Relaxed structures from a DFT study of one Fe atom on free-standing graphene with a six-atom hole (one ring) whose 6 rim atoms each carry one F

They can include metastable forms and reference structures, such as a clean host or a free molecule. Learned potentials proposed many of the starting structures, and made any amorphous part.

A slab (C66F6Fe, net moment 2 μB), relaxed in r2SCAN+rVV10:
73
Lattice="14.7285 0 0 -7.3642 12.7552 0 0 0 14" pbc="T T F"
F 1.503 0.872 5.634
F 13.17 0.899 5.589
F 7.36 11.017 5.634
C 2.546 1.47 6.211
C 7.364 9.815 6.211
C 0.001 5.676 6.347
C 0 7.092 6.298
C 2.458 7.084 6.339
C -1.226 7.796 6.299
C 1.226 7.795 6.289
C -1.223 9.209 6.295
C 1.222 9.208 6.298
C -2.451 9.918 6.328
C -0.001 9.918 6.299
C 2.449 9.915 6.347
C 3.694 0.717 6.443
C 2.472 2.84 6.445
C -1.225 4.975 6.412
C 1.227 4.971 6.366
C -2.459 5.674 6.436
C 2.461 5.671 6.391
C -2.458 7.086 6.361
C -3.683 7.79 6.4
C 3.683 7.788 6.391
C -3.675 9.21 6.357
C 3.673 9.206 6.366
C 6.14 9.194 6.444
C 8.59 9.197 6.443
C -2.449 11.332 6.357
C -0.002 11.34 6.361
C 2.443 11.327 6.412
C -1.224 12.049 6.4
C 1.22 12.047 6.436
C 6.141 0.705 6.542
C 12.249 1.431 6.452
C 1.23 3.556 6.479
C 3.684 4.965 6.53
C 4.905 7.082 6.53
C 9.823 7.084 6.542
C -4.898 9.915 6.464
C 4.899 9.911 6.479
C -3.672 12.038 6.464
C 8.585 0.704 6.576
C 11.028 0.703 6.599
C 4.915 1.422 6.564
C 7.362 1.414 6.606
C 9.811 1.418 6.64
C 4.915 2.836 6.597
C 12.269 2.853 6.599
C 3.693 3.546 6.562
C 6.143 3.545 6.643
C 11.042 3.549 6.639
C -1.224 3.568 6.56
C 6.139 4.959 6.642
C 11.047 4.968 6.576
C 4.908 5.669 6.583
C 7.365 5.662 6.643
C 9.82 5.671 6.606
C 7.365 7.079 6.596
C 6.139 7.783 6.562
C 8.59 7.786 6.564
C 3.662 12.031 6.56
C 7.364 2.835 6.658
C 9.815 2.836 6.66
C 0.011 2.95 6.728
C 8.59 3.543 6.668
C 8.59 4.959 6.658
C -4.822 11.287 6.692
C 4.814 11.27 6.728
F 0.017 1.715 7.294
F -5.866 11.889 7.269
F 5.887 11.882 7.294
Fe 12.663 1.192 8.411

A slab (C66F6Fe, net moment 2 μB), relaxed in r2SCAN+rVV10:
73
Lattice="14.7285 0 0 -7.3642 12.7552 0 0 0 14" pbc="T T F"
F 1.52 0.863 5.085
F 13.204 0.862 5.085
F 7.361 11.003 5.113
C 2.55 1.462 5.688
C 12.174 1.462 5.686
C 7.361 9.807 5.705
C -1.23 4.962 5.838
C 1.225 4.963 5.838
C -0.002 5.666 5.81
C -2.46 7.078 5.835
C -0.002 7.084 5.778
C 2.456 7.078 5.835
C -1.229 7.788 5.78
C 1.223 7.788 5.779
C -1.225 9.202 5.784
C 1.22 9.202 5.784
C -2.453 9.911 5.822
C -0.003 9.911 5.783
C 2.448 9.911 5.821
C -0.002 11.333 5.84
C 3.694 0.71 5.936
C 11.029 0.71 5.934
C 2.47 2.833 5.922
C 12.254 2.833 5.92
C -1.233 3.548 5.935
C 1.228 3.549 5.936
C -2.464 5.665 5.883
C 2.459 5.665 5.883
C -3.685 7.783 5.891
C 3.68 7.782 5.891
C -3.677 9.203 5.854
C 3.672 9.202 5.853
C 6.136 9.19 5.944
C 8.587 9.19 5.944
C -2.45 11.325 5.852
C 2.445 11.325 5.851
C -1.225 12.042 5.892
C 1.22 12.042 5.891
C 6.14 0.698 6.038
C 8.584 0.698 6.037
C 3.68 4.959 6.032
C 11.044 4.959 6.03
C 4.902 7.077 6.038
C 9.822 7.077 6.038
C -4.9 9.909 5.962
C 4.894 9.908 5.961
C -3.673 12.032 5.957
C 3.667 12.031 5.955
C 4.914 1.416 6.066
C 7.362 1.407 6.095
C 9.809 1.416 6.064
C 4.912 2.83 6.101
C 9.812 2.83 6.1
C -0.002 2.941 6.138
C 3.689 3.539 6.059
C 8.584 3.539 6.149
C 11.034 3.539 6.057
C 4.904 5.664 6.093
C 9.819 5.664 6.092
C 7.362 7.075 6.106
C 6.136 7.78 6.07
C 8.587 7.78 6.07
C 7.362 2.829 6.153
C 6.139 3.539 6.15
C 6.136 4.953 6.153
C 8.588 4.953 6.152
C 7.362 5.657 6.151
C -4.824 11.282 6.179
C 4.819 11.281 6.179
F -0.002 1.686 6.698
F -5.873 11.891 6.742
F 5.867 11.89 6.742
Fe 0.018 1.501 8.915

A slab (C66F6Fe, net moment 2 μB), relaxed in r2SCAN+rVV10:
73
Lattice="14.7285 0 0 -7.3642 12.7552 0 0 0 14" pbc="T T F"
F 1.529 0.884 5.591
F 13.2 0.856 5.632
F 7.34 11.004 5.632
C 12.155 1.454 6.207
C 7.335 9.8 6.207
C -0.03 5.66 6.341
C -2.486 7.069 6.331
C -0.029 7.077 6.29
C -1.255 7.78 6.281
C 1.197 7.78 6.291
C -1.251 9.193 6.291
C 1.194 9.194 6.288
C 3.646 9.194 6.349
C -2.478 9.9 6.342
C -0.028 9.903 6.292
C 2.422 9.902 6.321
C 2.421 11.317 6.35
C 11.006 0.701 6.437
C 12.228 2.824 6.439
C -1.256 4.955 6.36
C 1.196 4.96 6.407
C -2.49 5.655 6.383
C 2.43 5.659 6.431
C 2.429 7.071 6.354
C -3.712 7.773 6.383
C 3.654 7.774 6.393
C -3.702 9.191 6.361
C 6.109 9.182 6.438
C 8.559 9.179 6.44
C -2.471 11.312 6.408
C -0.027 11.324 6.355
C -1.249 12.032 6.432
C 1.195 12.034 6.393
C 8.559 0.69 6.535
C 2.451 1.416 6.453
C -1.258 3.541 6.475
C 11.016 4.95 6.522
C 4.876 7.068 6.535
C 9.794 7.066 6.523
C -4.928 9.896 6.476
C 4.868 9.9 6.458
C 3.643 12.023 6.458
C 3.672 0.688 6.599
C 6.115 0.688 6.572
C 4.888 1.402 6.637
C 7.337 1.399 6.6
C 9.784 1.407 6.557
C 2.431 2.838 6.599
C 9.785 2.821 6.589
C 3.658 3.534 6.637
C 8.557 3.53 6.635
C 11.007 3.531 6.554
C 1.195 3.553 6.558
C 8.561 4.943 6.634
C 3.653 4.953 6.572
C 7.334 5.647 6.635
C 4.879 5.656 6.6
C 9.791 5.654 6.574
C 7.335 7.064 6.589
C 6.11 7.771 6.558
C 8.56 7.768 6.554
C -3.691 12.016 6.558
C 4.885 2.821 6.656
C 7.335 2.82 6.651
C -0.039 2.935 6.726
C 6.11 3.528 6.663
C 6.109 4.944 6.651
C -4.843 11.255 6.726
C 4.793 11.271 6.687
F -0.046 1.701 7.296
F -5.916 11.866 7.294
F 5.835 11.873 7.266
Fe 2.03 1.177 8.41

A slab (C66F6Fe, net moment 2 μB), relaxed in r2SCAN+rVV10:
73
Lattice="14.7285 0 0 -7.3642 12.7552 0 0 0 14" pbc="T T F"
F 1.452 0.828 5.258
F 13.243 0.827 5.254
F 7.348 11.091 5.273
C 12.164 1.498 5.747
C -0.017 7.124 5.743
C -1.242 7.829 5.745
C 1.209 7.829 5.746
C 2.532 1.499 5.75
C -1.241 4.998 5.805
C 1.208 4.999 5.807
C -2.475 5.704 5.841
C -0.016 5.706 5.776
C 2.441 5.704 5.843
C -2.474 7.118 5.8
C 2.441 7.117 5.802
C -1.239 9.242 5.754
C 1.206 9.242 5.754
C 7.347 9.858 5.798
C -2.467 9.951 5.81
C -0.017 9.952 5.75
C 2.433 9.951 5.81
C -2.464 11.364 5.849
C -0.017 11.374 5.805
C 2.431 11.364 5.849
C 2.444 2.88 5.898
C 12.251 2.88 5.895
C -1.22 3.587 5.91
C 1.187 3.587 5.912
C -3.699 7.821 5.867
C 3.665 7.821 5.869
C -3.689 9.241 5.854
C 3.656 9.241 5.855
C -1.239 12.083 5.862
C 1.206 12.083 5.861
C 3.68 0.749 5.961
C 6.127 0.739 5.997
C 8.569 0.739 5.995
C 11.016 0.748 5.958
C 7.348 1.448 6.039
C 4.903 1.457 6.034
C 9.792 1.457 6.032
C 4.896 2.87 6.045
C 9.799 2.87 6.043
C 3.672 3.579 6.001
C 11.024 3.579 5.997
C 3.665 4.999 5.973
C 11.031 4.999 5.97
C 4.89 5.703 6.038
C 9.806 5.703 6.035
C 4.888 7.115 6.01
C 9.808 7.115 6.008
C 6.12 9.232 5.995
C 8.575 9.232 5.994
C -4.909 9.944 6.009
C 4.875 9.944 6.01
C -3.683 12.069 6.001
C 3.65 12.069 5.999
C -0.017 2.893 6.108
C 7.348 2.87 6.087
C 6.125 3.579 6.082
C 8.57 3.579 6.081
C 6.122 4.992 6.089
C 8.574 4.992 6.087
C 7.348 5.695 6.096
C 7.348 7.114 6.084
C 6.121 7.818 6.068
C 8.574 7.818 6.066
C -4.818 11.308 6.261
C 4.784 11.308 6.26
F -5.842 11.886 6.919
F 5.809 11.887 6.918
Fe -0.017 1.144 7.086
F -0.016 0.53 8.746

A slab (C66F6Fe), relaxed in r2SCAN+rVV10:
73
Lattice="14.7285 0 0 -7.3642 12.7552 0 0 0 14" pbc="T T F"
F 13.849 0.682 5.332
F 7.405 11.011 6.074
F 1.465 0.791 6.306
C 7.368 9.819 6.674
C 2.544 1.465 6.776
C -0.089 2.889 6.848
C 1.164 3.524 6.818
C 1.193 4.959 6.844
C -0.018 5.694 6.843
C -0.009 7.113 6.837
C 1.216 7.815 6.84
C 2.436 2.842 6.861
C -1.265 3.615 6.935
C -1.253 5.016 6.898
C -2.483 5.713 6.946
C 2.429 5.67 6.894
C -2.472 7.118 6.894
C 2.438 7.09 6.871
C -3.696 7.814 6.919
C -1.233 7.82 6.851
C 3.665 7.796 6.903
C -3.679 9.229 6.894
C -1.224 9.232 6.866
C 1.221 9.231 6.867
C 3.664 9.218 6.892
C 6.135 9.206 6.894
C 8.584 9.205 6.943
C -2.453 9.937 6.896
C 0 9.941 6.878
C 2.451 9.942 6.91
C -2.451 11.348 6.94
C 0.003 11.362 6.936
C 3.687 0.721 7.019
Fe -0.605 1.045 7.001
C 3.661 3.551 7.006
C 3.658 4.971 6.991
C 11.021 5.006 7.04
C 4.885 5.678 7.047
C 4.889 7.091 7.007
C 9.807 7.106 7.034
C 6.125 7.795 7.022
C -4.902 9.923 6.997
C 4.894 9.921 6.955
C 2.457 11.36 6.989
C -1.223 12.066 6.969
C 1.229 12.072 7.002
C 6.143 0.723 7.08
C 8.602 0.73 7.101
C 4.91 1.434 7.09
C 7.368 1.432 7.12
C 4.891 2.847 7.079
C 7.35 2.853 7.149
C 12.229 2.903 7.077
C 6.122 3.557 7.12
C 11.009 3.593 7.103
C 6.118 4.969 7.102
C 8.571 4.977 7.124
C 7.344 5.675 7.103
C 9.798 5.698 7.076
C 7.348 7.091 7.06
C 8.573 7.799 7.051
C -3.679 12.044 7.066
C 3.684 12.065 7.136
C 11.093 0.752 7.187
C 9.837 1.445 7.157
C 12.27 1.521 7.164
C 9.805 2.861 7.154
C 8.571 3.564 7.151
C 4.823 11.281 7.207
C -4.827 11.281 7.275
F 5.952 11.874 7.671
F -5.878 11.838 7.88
F -0.143 1.083 8.668

A slab (C66F6Fe, net moment 1 μB), relaxed in r2SCAN+rVV10:
73
Lattice="14.7285 0 0 -7.3642 12.7552 0 0 0 14" pbc="T T F"
F 1.563 0.89 6.062
F 13.165 0.89 6.057
F 7.363 10.957 6.074
C 0 7.091 6.731
C -1.23 7.794 6.734
C 1.227 7.794 6.732
C -1.224 9.209 6.734
C 1.222 9.209 6.73
C -0.001 9.922 6.733
C 2.591 1.493 6.8
C 12.133 1.495 6.783
C -1.233 4.981 6.837
C 1.233 4.98 6.841
C -0.001 5.679 6.785
C -2.457 7.085 6.824
C 2.457 7.085 6.821
C -3.668 9.198 6.849
C 3.668 9.198 6.842
C 7.363 9.762 6.804
C -2.447 9.916 6.791
C 2.445 9.916 6.784
C -2.434 11.333 6.848
C 0 11.34 6.823
C 2.433 11.332 6.836
C -2.464 5.675 6.898
C 2.462 5.675 6.899
C -3.683 7.788 6.904
C 3.68 7.786 6.899
C -1.221 12.05 6.903
C 1.217 12.051 6.896
Fe -0.001 0.001 6.998
C 3.711 0.714 7.019
C 11.014 0.714 6.999
C 2.474 2.856 7.01
C 12.253 2.854 7
C -1.238 3.57 6.981
C 1.236 3.572 6.99
C 6.126 9.183 7.013
C 8.6 9.186 7.022
C -4.892 9.901 7.002
C 4.888 9.9 6.991
C -3.652 12.041 7
C 3.65 12.041 6.98
C 6.145 0.705 7.104
C 8.582 0.705 7.097
C 3.681 4.97 7.104
C 11.045 4.968 7.098
C 4.9 7.081 7.104
C 9.825 7.081 7.105
C 4.929 1.424 7.164
C 7.362 1.416 7.177
C 9.795 1.423 7.152
C 4.917 2.84 7.216
C 9.809 2.839 7.209
C -0.002 2.994 7.199
C 3.694 3.557 7.16
C 11.03 3.558 7.153
C 4.905 5.67 7.181
C 9.819 5.671 7.178
C 7.363 7.077 7.218
C 6.129 7.775 7.162
C 8.594 7.775 7.166
C -4.771 11.261 7.217
C 4.771 11.263 7.2
C 7.363 2.834 7.267
C 6.139 3.547 7.27
C 8.585 3.546 7.267
C 6.134 4.961 7.269
C 8.591 4.962 7.267
C 7.362 5.664 7.27
F -0.001 1.797 7.928
F -5.804 11.866 7.943
F 5.8 11.867 7.936

A slab (C66F6Fe), relaxed in r2SCAN+rVV10:
73
Lattice="14.7285 0 0 -7.3642 12.7552 0 0 0 14" pbc="T T F"
F 0.888 0.665 5.334
F 7.333 11.005 6.101
F 13.275 0.779 6.318
C 7.371 9.813 6.702
C 12.196 1.457 6.784
C 0.101 2.883 6.837
C -1.152 3.518 6.81
C -1.181 4.952 6.836
C 0.03 5.687 6.836
C 0.021 7.107 6.835
C -1.205 7.81 6.842
C 12.304 2.835 6.86
C 1.278 3.609 6.922
C 1.266 5.011 6.889
C -2.418 5.664 6.892
C 2.495 5.707 6.945
C -2.426 7.084 6.872
C 2.484 7.112 6.901
C -3.653 7.79 6.913
C 1.245 7.814 6.856
C 3.708 7.808 6.937
C -3.653 9.213 6.906
C -1.209 9.225 6.874
C 1.236 9.226 6.877
C 3.69 9.223 6.917
C 8.605 9.2 6.92
C -2.44 9.936 6.92
C 0.012 9.935 6.888
C 2.465 9.931 6.915
C 0.009 11.357 6.947
C 11.053 0.715 7.032
Fe 0.616 1.04 7
C 11.08 3.545 7.007
C 3.72 5 7.042
C 11.083 4.964 6.992
C 9.852 7.085 7.021
C 8.615 7.79 7.044
C 6.156 9.199 6.973
C -4.882 9.916 6.975
C 4.914 9.917 7.025
C 2.463 11.342 6.959
C -2.445 11.354 6.998
C -1.217 12.066 7.012
C 1.235 12.06 6.983
C 6.139 0.724 7.11
C 8.598 0.717 7.091
C 7.373 1.426 7.13
C 9.83 1.429 7.1
C 9.85 2.841 7.085
C 2.512 2.896 7.068
C 3.731 3.587 7.1
C 8.619 3.551 7.128
C 6.17 4.971 7.136
C 8.623 4.963 7.113
C 4.942 5.693 7.087
C 7.396 5.669 7.119
C 9.855 5.672 7.055
C 4.933 7.1 7.054
C 7.393 7.086 7.083
C 6.167 7.793 7.078
C 3.69 12.038 7.086
C -3.672 12.059 7.145
C 3.648 0.747 7.191
C 4.904 1.439 7.162
C 2.471 1.515 7.16
C 7.39 2.847 7.157
C 4.936 2.855 7.157
C 6.17 3.558 7.159
C -4.811 11.277 7.224
C 4.838 11.275 7.301
F -5.937 11.873 7.69
F 5.888 11.836 7.905
F 0.156 1.091 8.666
